Relaxed structures: P4/mmm BaNb4O6(001) on C2/m CuAl(11-2)

6 cells of BaNb4O6(001) on 2 of CuAl(11-2), with [100] along [132]; the film is strained by +2.1% and +0.5% in the plane and −0.8% along its normal. The learned potential PET-MAD placed the film on the substrate, for up to three pairs of terminations. DFT then relaxed up to 6 Å on each side of the interface, with the rest of the substrate held and the rest of the film rigid, and the same atoms of each slab alone.

The strained slab of P4/mmm BaNb4O6(001) alone (12 Ba, 48 Nb and 72 O atoms), relaxed in r2SCAN+rVV10:
132
Lattice="0.0101 8.5358 0 -12.6045 0 0 0 0 28" pbc="T T F"
O -12.494 3.377 6.868
O -8.292 3.377 6.868
O -4.091 3.377 6.868
O -12.489 7.644 6.868
O -8.287 7.644 6.868
O -4.086 7.644 6.868
Ba -10.395 1.241 7.029
Ba -6.194 1.241 7.029
Ba -1.992 1.241 7.029
Ba -10.39 5.509 7.029
Ba -6.189 5.509 7.029
Ba -1.987 5.509 7.029
O -12.496 1.242 8.797
O -8.294 1.242 8.797
O -4.093 1.242 8.797
O -10.393 3.375 8.8
O -6.191 3.375 8.8
O -1.99 3.375 8.8
O -12.491 5.51 8.797
O -8.289 5.51 8.797
O -4.088 5.51 8.797
O -10.388 7.643 8.8
O -6.186 7.643 8.8
O -1.985 7.643 8.8
Nb -12.493 3.376 8.884
Nb -8.292 3.376 8.884
Nb -4.09 3.376 8.884
Nb -12.488 7.643 8.884
Nb -8.287 7.643 8.884
Nb -4.085 7.643 8.884
Nb -12.496 1.241 10.922
O -10.395 1.242 10.907
Nb -8.294 1.241 10.922
O -6.193 1.242 10.907
Nb -4.093 1.241 10.922
O -1.992 1.242 10.907
Nb -10.393 3.376 10.924
Nb -6.191 3.376 10.924
Nb -1.99 3.376 10.924
Nb -12.491 5.509 10.922
O -10.39 5.51 10.907
Nb -8.289 5.509 10.922
O -6.188 5.51 10.907
Nb -4.088 5.509 10.922
O -1.987 5.51 10.907
Nb -10.388 7.644 10.924
Nb -6.186 7.644 10.924
Nb -1.985 7.644 10.924
Nb -12.492 3.376 12.917
Nb -8.291 3.376 12.917
Nb -4.089 3.376 12.917
Nb -12.487 7.644 12.917
Nb -8.286 7.644 12.917
Nb -4.084 7.644 12.917
O -12.499 1.242 13.014
O -8.297 1.242 13.014
O -4.096 1.242 13.014
O -10.391 3.375 13.02
O -6.189 3.375 13.02
O -1.988 3.375 13.02
O -12.494 5.51 13.014
O -8.292 5.51 13.014
O -4.091 5.51 13.014
O -10.386 7.643 13.02
O -6.184 7.643 13.02
O -1.983 7.643 13.02
Ba -10.395 1.242 14.98
Ba -6.193 1.242 14.98
Ba -1.992 1.242 14.98
O -12.492 3.376 14.981
O -8.291 3.376 14.981
O -4.089 3.376 14.981
Ba -10.39 5.51 14.98
Ba -6.188 5.51 14.98
Ba -1.987 5.51 14.98
O -12.487 7.644 14.981
O -8.286 7.644 14.981
O -4.084 7.644 14.981
O -12.495 1.24 16.927
O -8.294 1.24 16.927
O -4.092 1.24 16.927
O -10.393 3.37 16.927
O -6.191 3.37 16.927
O -1.99 3.37 16.927
O -12.49 5.508 16.927
O -8.289 5.508 16.927
O -4.087 5.508 16.927
O -10.388 7.638 16.927
O -6.186 7.638 16.927
O -1.985 7.638 16.927
Nb -12.492 3.375 17.014
Nb -8.291 3.375 17.014
Nb -4.089 3.375 17.014
Nb -12.487 7.643 17.014
Nb -8.286 7.643 17.014
Nb -4.084 7.643 17.014
O -10.394 1.238 18.984
O -6.192 1.238 18.984
O -1.991 1.238 18.984
O -10.389 5.506 18.984
O -6.188 5.506 18.984
O -1.986 5.506 18.984
Nb -12.492 1.229 19.076
Nb -8.291 1.229 19.076
Nb -4.089 1.229 19.076
Nb -10.394 3.373 19.072
Nb -6.192 3.373 19.072
Nb -1.991 3.373 19.072
Nb -12.487 5.497 19.076
Nb -8.286 5.497 19.076
Nb -4.084 5.497 19.076
Nb -10.389 7.641 19.072
Nb -6.187 7.641 19.072
Nb -1.986 7.641 19.072
Nb -12.487 3.382 20.993
Nb -8.285 3.382 20.993
Nb -4.084 3.382 20.993
Nb -12.482 7.65 20.993
Nb -8.28 7.65 20.993
Nb -4.079 7.65 20.993
O -12.498 1.239 21.114
O -8.296 1.239 21.114
O -4.095 1.239 21.114
O -10.394 3.374 21.121
O -6.193 3.374 21.121
O -1.991 3.374 21.121
O -12.493 5.506 21.114
O -8.291 5.506 21.114
O -4.09 5.506 21.114
O -10.389 7.642 21.121
O -6.188 7.642 21.121
O -1.986 7.642 21.121
